Relaxed structures from a DFT study of one Cs atom on free-standing graphene with a six-atom hole (one ring)

They can include metastable forms and reference structures, such as a clean host or a free molecule. Learned potentials proposed many of the starting structures, and made any amorphous part.

A slab (C66Cs, net moment 1 μB), relaxed in r2SCAN+rVV10:
67
Lattice="14.7285 0 0 -7.3642 12.7552 0 0 0 14" pbc="T T F"
C 3.684 0.712 6.137
C 4.918 1.423 6.149
C 2.537 1.466 6.136
C 2.458 2.836 6.134
C 1.222 3.55 6.139
C 3.691 3.549 6.146
C 1.224 4.973 6.149
C -3.681 12.04 6.145
C 6.142 0.706 6.161
C 8.587 0.704 6.19
C 11.045 0.698 6.225
C 7.365 1.414 6.174
C 9.814 1.417 6.203
C 12.204 1.445 6.221
C 4.911 2.837 6.152
C 7.363 2.836 6.175
C 9.815 2.831 6.191
C 12.262 2.822 6.186
C -0.003 2.93 6.154
C -1.232 3.543 6.164
C 6.141 3.546 6.166
C 8.585 3.544 6.182
C 11.034 3.542 6.186
C -1.231 4.968 6.163
C 3.682 4.968 6.158
C 6.137 4.96 6.174
C 8.585 4.957 6.182
C 11.04 4.962 6.179
C -2.463 5.671 6.171
C -0.004 5.671 6.156
C 2.456 5.677 6.157
C 4.906 5.673 6.173
C 7.36 5.664 6.183
C 9.816 5.668 6.181
C -2.46 7.084 6.168
C -0.004 7.092 6.161
C 2.454 7.09 6.169
C 4.902 7.087 6.189
C 7.358 7.086 6.194
C 9.817 7.082 6.181
C -3.685 7.788 6.174
C -1.229 7.795 6.163
C 1.221 7.797 6.167
C 3.678 7.799 6.186
C 6.133 7.793 6.205
C 8.584 7.786 6.19
C -3.678 9.207 6.168
C -1.225 9.208 6.163
C 1.221 9.21 6.176
C 3.677 9.221 6.204
C 6.126 9.218 6.228
C 8.574 9.209 6.192
C 7.353 9.847 6.227
C -4.913 9.918 6.171
C -2.456 9.918 6.161
C -0.003 9.916 6.169
C 2.45 9.919 6.195
C 4.894 9.955 6.242
C -4.83 11.289 6.161
C -2.447 11.33 6.155
C 0.002 11.338 6.171
C 2.459 11.331 6.204
C -1.221 12.046 6.161
C 1.228 12.043 6.187
C 3.702 12.018 6.241
C 4.94 11.357 6.293
Cs 7.3 12.72 7.866

A slab (C66Cs, net moment 1 μB), relaxed in r2SCAN+rVV10:
67
Lattice="14.7285 0 0 -7.3642 12.7552 0 0 0 14" pbc="T T F"
C 6.135 7.784 6.149
C 3.669 9.208 6.148
C 6.136 9.208 6.135
C 8.589 9.208 6.141
C 7.363 9.824 6.138
C 4.901 9.922 6.136
C 4.825 11.293 6.145
C 3.676 0.724 6.196
C 6.139 0.712 6.18
C 8.587 0.712 6.171
C 11.051 0.724 6.175
C 4.913 1.427 6.192
C 7.363 1.42 6.177
C 9.813 1.427 6.177
C 2.514 1.463 6.233
C 12.214 1.463 6.213
C 2.444 2.84 6.236
C 4.907 2.839 6.197
C 7.363 2.841 6.18
C 9.819 2.839 6.185
C 12.282 2.84 6.222
C -1.193 3.539 6.244
C 3.682 3.546 6.212
C 6.139 3.548 6.185
C 8.587 3.548 6.179
C 11.044 3.546 6.2
C -1.219 4.96 6.209
C 1.217 4.959 6.212
C 3.678 4.965 6.197
C 6.137 4.96 6.178
C 8.589 4.96 6.175
C 11.048 4.966 6.19
C -2.452 5.67 6.191
C -0.001 5.673 6.203
C 2.449 5.67 6.194
C 4.904 5.669 6.178
C 7.363 5.663 6.168
C 9.822 5.67 6.176
C -2.454 7.084 6.177
C -0.001 7.092 6.183
C 2.451 7.084 6.175
C 4.903 7.082 6.162
C 7.363 7.083 6.156
C 9.823 7.082 6.164
C -3.679 7.789 6.166
C -1.225 7.799 6.175
C 1.222 7.799 6.172
C 3.676 7.789 6.16
C 8.59 7.784 6.152
C -3.672 9.208 6.16
C -1.223 9.212 6.167
C 1.22 9.212 6.162
C -4.904 9.922 6.15
C -2.453 9.923 6.164
C -0.001 9.921 6.164
C 2.45 9.922 6.153
C -4.827 11.293 6.166
C -2.449 11.336 6.17
C -0.001 11.343 6.166
C 2.446 11.336 6.155
C -3.682 12.05 6.174
C 3.679 12.05 6.153
C -1.223 12.052 6.173
C 1.221 12.052 6.164
C -0.002 2.797 6.298
C 1.19 3.538 6.25
Cs -0.008 0.065 7.865

A slab (C66), relaxed in r2SCAN+rVV10:
66
Lattice="14.7285 0 0 -7.3642 12.7552 0 0 0 14" pbc="T T F"
C 3.682 0.715 7.035
C 6.141 0.709 7.013
C 8.586 0.709 6.988
C 11.045 0.715 6.971
C 4.916 1.424 7.024
C 7.364 1.417 7.001
C 9.812 1.424 6.981
C 2.532 1.463 7.04
C 12.196 1.463 6.977
C 2.459 2.833 7.033
C 4.911 2.837 7.021
C 7.364 2.839 7.001
C 9.816 2.837 6.987
C 12.269 2.833 6.99
C 0 2.925 7.018
C -1.224 3.547 7.005
C 1.223 3.547 7.025
C 3.69 3.547 7.024
C 6.141 3.547 7.008
C 8.586 3.547 6.994
C 11.037 3.547 6.99
C -1.226 4.97 7.007
C 1.225 4.97 7.015
C 3.684 4.966 7.012
C 6.139 4.959 7.002
C 8.588 4.959 6.995
C 11.044 4.966 6.996
C -2.458 5.674 7.002
C -0.001 5.673 7.01
C 2.457 5.674 7.009
C 4.908 5.67 7.001
C 7.364 5.664 6.995
C 9.819 5.67 6.996
C -2.456 7.087 7.005
C 0 7.093 7.004
C 2.455 7.087 6.996
C 4.906 7.083 6.989
C 7.364 7.084 6.99
C 9.822 7.083 6.999
C -3.681 7.791 7.005
C -1.225 7.798 7.005
C 1.224 7.798 6.996
C 3.68 7.791 6.986
C 6.138 7.787 6.984
C 8.589 7.787 6.994
C -3.674 9.21 7.011
C -1.223 9.21 7.005
C 1.222 9.21 6.989
C 3.673 9.209 6.974
C 6.141 9.21 6.975
C 8.587 9.21 6.996
C 7.364 9.832 6.983
C -4.906 9.924 7.011
C -2.453 9.92 7.012
C -0.001 9.918 6.997
C 2.452 9.92 6.977
C 4.904 9.923 6.966
C -4.833 11.294 7.024
C -2.449 11.333 7.018
C -0.001 11.34 6.997
C 2.447 11.333 6.974
C 4.831 11.293 6.96
C -3.682 12.043 7.029
C -1.223 12.048 7.01
C 1.222 12.048 6.985
C 3.681 12.042 6.965
